Relaxed surfaces of Sc4Zr8N15 (C2/m)

Miller indices refer to the conventional cell with roughly a = 10.7 Å, b = 9.7 Å, c = 7.9 Å, beta = 119.5°. A slab's termination, or an adsorbate's site, needn't be the most stable one. Unless it was free, the lattice is the bulk crystal's, which may come from another functional.

A (001) slab with F added as an adsorbate (1 F, 30 N, 8 Sc and 16 Zr atoms), relaxed in r2SCAN with the first 27 atoms held:
55
Lattice="7.2323 0 0 -0.7569 7.1926 0 0 0 26.8578" pbc="T T F"
N 4.71 2.271 6.315
N -0.374 4.66 6.311
N 1.802 7.076 6.311
Zr 4.488 0.283 6.814
Zr 6.663 2.7 6.814
Zr 1.543 5.122 6.819
N 6.667 0.509 7.543
N 1.629 2.901 7.516
N 3.761 5.268 7.516
Zr 3.735 3.148 7.938
Sc 1.607 0.72 7.983
Sc 5.928 5.519 7.983
N 3.833 0.905 8.769
N 5.977 3.286 8.769
N 0.902 5.699 8.78
Zr 6.009 1.102 9.623
Sc 0.908 3.536 9.585
Sc 3.054 5.919 9.585
N 0.9 1.323 10.072
N 3.094 3.726 10.053
N 5.254 6.159 10.072
Zr 2.998 1.631 10.929
Zr 5.167 4.04 10.929
Zr 0.148 6.378 10.9
N 5.086 1.933 11.323
N 0.022 4.302 11.325
N 2.199 6.72 11.325
N 2.86 1.765 13.028
N 5.036 4.164 13.033
N -0.046 6.532 13.028
Zr -0.106 4.432 13.429
Zr 2.049 6.845 13.448
Zr 4.908 2.083 13.459
N -0.2 2.318 14.313
N 1.957 4.743 14.296
N 4.154 7.151 14.28
Zr 7.073 0.186 14.778
Sc 1.993 2.528 14.814
Sc 4.144 4.941 14.766
N 1.99 0.344 15.501
N 4.139 2.776 15.582
N 6.305 5.197 15.598
Sc 4.156 0.575 16.358
Sc 6.349 2.967 16.378
Zr 1.294 5.383 16.414
N 6.352 0.773 16.816
N 1.289 3.234 16.842
N 3.41 5.59 16.835
Zr 3.471 3.37 17.543
Zr 5.587 5.801 17.561
Zr 1.186 1.103 17.917
N 3.219 1.414 18.019
N 5.395 3.836 18.033
N 0.305 6.222 18.038
F 0.523 1.7 19.62

A (001) slab with F added as an adsorbate (1 F, 30 N, 8 Sc and 16 Zr atoms), relaxed in r2SCAN with the first 27 atoms held:
55
Lattice="7.2323 0 0 -0.7569 7.1926 0 0 0 26.8578" pbc="T T F"
N 4.71 2.271 6.315
N -0.374 4.66 6.311
N 1.802 7.076 6.311
Zr 4.488 0.283 6.814
Zr 6.663 2.7 6.814
Zr 1.543 5.122 6.819
N 6.667 0.509 7.543
N 1.629 2.901 7.516
N 3.761 5.268 7.516
Zr 3.735 3.148 7.938
Sc 1.607 0.72 7.983
Sc 5.928 5.519 7.983
N 3.833 0.905 8.769
N 5.977 3.286 8.769
N 0.902 5.699 8.78
Zr 6.009 1.102 9.623
Sc 0.908 3.536 9.585
Sc 3.054 5.919 9.585
N 0.9 1.323 10.072
N 3.094 3.726 10.053
N 5.254 6.159 10.072
Zr 2.998 1.631 10.929
Zr 5.167 4.04 10.929
Zr 0.148 6.378 10.9
N 5.086 1.933 11.323
N 0.022 4.302 11.325
N 2.199 6.72 11.325
N 2.863 1.749 13.038
N 5.036 4.162 13.038
N -0.024 6.533 13.021
Zr -0.107 4.423 13.427
Zr 2.066 6.836 13.427
Zr 4.914 2.087 13.462
N -0.196 2.319 14.29
N 1.982 4.727 14.273
N 4.148 7.145 14.29
Zr 7.055 0.16 14.772
Sc 1.993 2.519 14.812
Sc 4.179 4.947 14.812
N 1.968 0.357 15.577
N 4.145 2.78 15.613
N 6.326 5.198 15.577
Zr 1.303 5.338 16.349
Sc 4.155 0.572 16.386
Sc 6.341 3 16.386
N 6.35 0.795 16.717
N 1.28 3.195 16.847
N 3.432 5.586 16.847
Zr 3.477 3.381 17.563
Zr 1.196 0.985 17.763
Zr 5.621 5.9 17.763
N 0.436 6.119 17.973
N 3.165 1.414 18.067
N 5.4 3.897 18.067
F 6.811 0.38 19.208

A (001) slab (30 N, 8 Sc and 16 Zr atoms), relaxed in r2SCAN with the first 27 atoms held:
54
Lattice="7.2323 0 0 -0.7569 7.1926 0 0 0 26.8578" pbc="T T F"
N 4.71 2.271 6.315
N -0.374 4.66 6.311
N 1.802 7.076 6.311
Zr 4.488 0.283 6.814
Zr 6.663 2.7 6.814
Zr 1.543 5.122 6.819
N 6.667 0.509 7.543
N 1.629 2.901 7.516
N 3.761 5.268 7.516
Zr 3.735 3.148 7.938
Sc 1.607 0.72 7.983
Sc 5.928 5.519 7.983
N 3.833 0.905 8.769
N 5.977 3.286 8.769
N 0.902 5.699 8.78
Zr 6.009 1.102 9.623
Sc 0.908 3.536 9.585
Sc 3.054 5.919 9.585
N 0.9 1.323 10.072
N 3.094 3.726 10.053
N 5.254 6.159 10.072
Zr 2.998 1.631 10.929
Zr 5.167 4.04 10.929
Zr 0.148 6.378 10.9
N 5.086 1.933 11.323
N 0.022 4.302 11.325
N 2.199 6.72 11.325
N 2.863 1.748 13.034
N 5.039 4.165 13.034
N -0.026 6.533 13.035
Zr -0.107 4.428 13.428
Zr 2.06 6.836 13.431
Zr 4.912 2.089 13.457
N -0.193 2.307 14.289
N 1.968 4.741 14.309
N 4.16 7.144 14.29
Zr 7.041 0.174 14.739
Sc 2.007 2.548 14.777
Sc 4.152 4.931 14.775
N 1.985 0.371 15.592
N 4.161 2.768 15.582
N 6.318 5.179 15.595
Sc 4.213 0.554 16.38
Sc 6.367 2.948 16.379
Zr 1.327 5.318 16.424
N 6.384 0.765 16.818
N 1.3 3.197 16.845
N 3.433 5.565 16.846
Zr 3.52 3.346 17.543
Zr 1.332 0.992 17.551
Zr 5.631 5.765 17.551
N 0.354 6.196 18.047
N 3.26 1.389 18.051
N 5.438 3.806 18.051

A (101) slab with F added as an adsorbate (1 F, 60 N, 16 Sc and 32 Zr atoms), relaxed in r2SCAN with the first 54 atoms held:
109
Lattice="9.6781 0 0 0 16.6209 0 0 0 22.0049" pbc="T T F"
N 1.608 1.603 6.402
N 4.839 1.61 6.448
N 8.07 1.603 6.402
N 1.586 12.054 6.445
N 8.092 12.054 6.445
Zr 0 0.121 6.496
Sc 3.241 0.1 6.48
Sc 6.437 0.1 6.48
Zr 0 3.34 6.48
Zr 3.22 3.318 6.465
Zr 6.458 3.318 6.465
N 1.622 4.56 6.49
N 4.839 4.574 6.493
N 8.056 4.56 6.49
N 1.627 9.081 6.463
N 4.839 9.124 6.492
N 8.051 9.081 6.463
N 4.839 12.05 6.457
N 4.839 15.143 6.525
N 1.586 15.156 6.507
N 8.092 15.156 6.507
Zr 0 10.346 6.642
Zr 0 13.489 6.649
Sc 3.236 13.525 6.591
Sc 6.442 13.525 6.591
Zr 3.229 10.408 6.704
Zr 6.45 10.408 6.704
Zr 1.626 8.231 8.337
Zr 8.052 8.231 8.337
Zr 4.839 8.303 8.395
Sc 1.599 5.077 8.531
Zr 4.839 5.148 8.522
Sc 8.079 5.077 8.531
N 0 0.193 8.556
N 3.251 0.193 8.604
N 6.428 0.193 8.604
N 0 3.347 8.618
N 3.246 3.342 8.61
N 6.432 3.342 8.61
N 0 9.661 8.629
N 3.203 13.819 8.647
N 6.475 13.819 8.647
N 0 6.647 8.705
N 3.253 6.632 8.666
N 6.425 6.632 8.666
N 3.207 9.673 8.66
N 6.471 9.673 8.66
N 0 13.829 8.662
Zr 4.839 1.727 8.841
Sc 1.612 1.784 8.808
Sc 8.066 1.784 8.808
Zr 4.839 15.176 8.808
Zr 1.638 15.237 8.895
Zr 8.04 15.237 8.895
Zr 3.203 13.075 10.602
Zr 6.48 13.086 10.608
Zr 0.048 9.92 10.698
Sc 3.198 9.885 10.73
Sc 6.459 9.931 10.698
Zr 9.674 13.123 10.68
N 1.633 2.045 10.841
N 8.048 2.042 10.841
N 1.591 5.082 10.837
N 4.842 5.061 10.796
N 8.095 5.08 10.835
N 1.58 8.35 10.8
N 4.834 14.501 10.838
N 4.84 2.053 10.873
N 4.836 8.354 10.888
N 8.086 8.358 10.899
N 1.594 11.503 10.911
N 4.844 11.519 10.942
N 8.079 11.523 10.894
N 1.634 14.498 10.851
N 8.049 14.508 10.853
Zr 0.036 6.602 10.995
Sc 6.444 6.64 10.969
Sc 3.211 6.672 10.971
Zr 9.677 3.426 11.105
Zr 3.216 3.495 11.163
Zr 6.468 3.491 11.161
Zr 1.613 1.305 12.79
Zr 8.068 1.303 12.791
Zr 4.838 14.833 12.845
Zr 4.84 1.364 12.854
Sc 1.602 14.794 12.896
Sc 8.077 14.797 12.901
N 0.001 2.587 13.008
N 3.213 2.632 13.038
N 6.468 2.629 13.038
N 6.458 7.15 13.017
N 9.671 7.147 13.021
N 3.207 7.168 13.007
Zr 4.831 8.368 13.029
N 9.658 10.101 13.03
Sc 1.597 11.59 13.03
Zr 4.831 11.578 13.002
Sc 8.086 11.599 13.012
N 0.002 13.185 12.966
N 3.253 13.174 12.985
N 6.425 13.181 12.988
N 0.001 16.283 13.032
N 3.252 16.279 13.041
N 6.426 16.279 13.041
Zr 8.06 8.392 13.054
N 3.251 10.11 13.074
N 6.448 10.102 13.088
Zr 1.609 8.378 13.415
F 1.599 8.687 15.345

A (101) slab with F added as an adsorbate (1 F, 60 N, 16 Sc and 32 Zr atoms), relaxed in r2SCAN with the first 54 atoms held:
109
Lattice="9.6781 0 0 0 16.6209 0 0 0 22.0049" pbc="T T F"
N 1.608 1.603 6.402
N 4.839 1.61 6.448
N 8.07 1.603 6.402
N 1.586 12.054 6.445
N 8.092 12.054 6.445
Zr 0 0.121 6.496
Sc 3.241 0.1 6.48
Sc 6.437 0.1 6.48
Zr 0 3.34 6.48
Zr 3.22 3.318 6.465
Zr 6.458 3.318 6.465
N 1.622 4.56 6.49
N 4.839 4.574 6.493
N 8.056 4.56 6.49
N 1.627 9.081 6.463
N 4.839 9.124 6.492
N 8.051 9.081 6.463
N 4.839 12.05 6.457
N 4.839 15.143 6.525
N 1.586 15.156 6.507
N 8.092 15.156 6.507
Zr 0 10.346 6.642
Zr 0 13.489 6.649
Sc 3.236 13.525 6.591
Sc 6.442 13.525 6.591
Zr 3.229 10.408 6.704
Zr 6.45 10.408 6.704
Zr 1.626 8.231 8.337
Zr 8.052 8.231 8.337
Zr 4.839 8.303 8.395
Sc 1.599 5.077 8.531
Zr 4.839 5.148 8.522
Sc 8.079 5.077 8.531
N 0 0.193 8.556
N 3.251 0.193 8.604
N 6.428 0.193 8.604
N 0 3.347 8.618
N 3.246 3.342 8.61
N 6.432 3.342 8.61
N 0 9.661 8.629
N 3.203 13.819 8.647
N 6.475 13.819 8.647
N 0 6.647 8.705
N 3.253 6.632 8.666
N 6.425 6.632 8.666
N 3.207 9.673 8.66
N 6.471 9.673 8.66
N 0 13.829 8.662
Zr 4.839 1.727 8.841
Sc 1.612 1.784 8.808
Sc 8.066 1.784 8.808
Zr 4.839 15.176 8.808
Zr 1.638 15.237 8.895
Zr 8.04 15.237 8.895
Zr 0 10.003 10.639
Zr 3.213 13.081 10.614
Zr 6.465 13.081 10.614
Sc 3.254 9.93 10.726
Sc 6.424 9.93 10.726
Zr 0 13.165 10.691
N 1.632 2.043 10.843
N 8.046 2.043 10.843
N 1.589 5.078 10.84
N 4.839 5.077 10.81
N 8.089 5.078 10.84
N 4.839 2.057 10.872
N 1.587 8.355 10.877
N 4.839 8.365 10.898
N 8.091 8.355 10.877
N 1.567 11.546 10.867
N 8.111 11.546 10.867
N 1.647 14.523 10.861
N 4.839 14.502 10.85
N 8.031 14.523 10.861
Zr 0 6.575 10.975
Sc 3.269 6.674 10.995
Sc 6.409 6.674 10.995
N 4.839 11.52 10.98
Zr 0 3.418 11.109
Zr 3.21 3.495 11.166
Zr 6.468 3.495 11.166
Zr 1.612 1.306 12.793
Zr 8.066 1.306 12.793
Zr 4.839 1.364 12.852
N 3.111 10.115 12.92
N 6.567 10.115 12.92
Sc 1.605 14.807 12.913
Zr 4.839 14.827 12.864
Sc 8.073 14.807 12.913
N 0 2.585 13.01
N 3.213 2.631 13.038
N 6.466 2.631 13.038
N 0 7.146 13.002
Zr 1.613 8.428 13.017
Zr 8.065 8.428 13.017
N 0 10.101 13.033
Sc 1.593 11.611 12.995
Sc 8.085 11.611 12.995
N 0 13.207 12.972
N 3.268 13.15 13.013
N 6.411 13.15 13.013
N 0 16.281 13.041
N 3.243 7.205 13.052
N 6.436 7.205 13.052
Zr 4.839 11.551 13.132
N 3.255 16.273 13.056
N 6.423 16.273 13.056
Zr 4.839 8.449 13.206
F 4.839 10.046 14.803

A (101) slab (60 N, 16 Sc and 32 Zr atoms), relaxed in r2SCAN with the first 54 atoms held:
108
Lattice="9.6781 0 0 0 16.6209 0 0 0 22.0049" pbc="T T F"
N 1.608 1.603 6.402
N 4.839 1.61 6.448
N 8.07 1.603 6.402
N 1.586 12.054 6.445
N 8.092 12.054 6.445
Zr 0 0.121 6.496
Sc 3.241 0.1 6.48
Sc 6.437 0.1 6.48
Zr 0 3.34 6.48
Zr 3.22 3.318 6.465
Zr 6.458 3.318 6.465
N 1.622 4.56 6.49
N 4.839 4.574 6.493
N 8.056 4.56 6.49
N 1.627 9.081 6.463
N 4.839 9.124 6.492
N 8.051 9.081 6.463
N 4.839 12.05 6.457
N 4.839 15.143 6.525
N 1.586 15.156 6.507
N 8.092 15.156 6.507
Zr 0 10.346 6.642
Zr 0 13.489 6.649
Sc 3.236 13.525 6.591
Sc 6.442 13.525 6.591
Zr 3.229 10.408 6.704
Zr 6.45 10.408 6.704
Zr 1.626 8.231 8.337
Zr 8.052 8.231 8.337
Zr 4.839 8.303 8.395
Sc 1.599 5.077 8.531
Zr 4.839 5.148 8.522
Sc 8.079 5.077 8.531
N 0 0.193 8.556
N 3.251 0.193 8.604
N 6.428 0.193 8.604
N 0 3.347 8.618
N 3.246 3.342 8.61
N 6.432 3.342 8.61
N 0 9.661 8.629
N 3.203 13.819 8.647
N 6.475 13.819 8.647
N 0 6.647 8.705
N 3.253 6.632 8.666
N 6.425 6.632 8.666
N 3.207 9.673 8.66
N 6.471 9.673 8.66
N 0 13.829 8.662
Zr 4.839 1.727 8.841
Sc 1.612 1.784 8.808
Sc 8.066 1.784 8.808
Zr 4.839 15.176 8.808
Zr 1.638 15.237 8.895
Zr 8.04 15.237 8.895
Zr 3.201 13.098 10.61
Zr 6.478 13.099 10.611
Sc 3.227 9.929 10.697
Sc 6.451 9.931 10.696
Zr 0 9.986 10.664
Zr 0 13.158 10.696
N 1.632 2.041 10.845
N 8.046 2.041 10.845
N 1.586 5.083 10.837
N 4.84 5.068 10.798
N 8.092 5.083 10.836
N 4.839 14.506 10.843
N 4.84 2.053 10.876
N 1.594 8.374 10.897
N 4.84 8.367 10.886
N 8.086 8.373 10.894
N 1.589 11.521 10.904
N 8.09 11.521 10.903
N 1.636 14.515 10.859
N 8.043 14.515 10.859
Zr 0 6.566 10.981
Sc 3.24 6.638 10.971
Sc 6.439 6.637 10.97
N 4.839 11.52 10.95
Zr 0 3.412 11.109
Zr 3.213 3.485 11.167
Zr 6.465 3.484 11.166
Zr 1.611 1.309 12.801
Zr 8.067 1.309 12.801
Zr 4.839 1.37 12.862
Sc 1.603 14.811 12.913
Zr 4.839 14.846 12.856
Sc 8.076 14.811 12.914
N 0 2.593 13.011
N 3.212 2.636 13.041
N 6.466 2.636 13.041
N 0.001 7.137 13.009
N 3.216 7.149 13.011
N 6.462 7.151 13.013
Zr 1.621 8.394 13.041
Zr 4.841 8.37 13.024
Zr 8.059 8.393 13.04
Sc 1.598 11.614 13.026
Zr 4.839 11.592 13.009
Sc 8.08 11.612 13.025
N -0.001 13.191 12.979
N 3.253 13.178 12.998
N 6.425 13.178 12.997
N 0 16.286 13.048
N 0 10.102 13.057
N 3.23 10.107 13.103
N 6.448 10.109 13.104
N 3.253 16.281 13.058
N 6.425 16.281 13.058
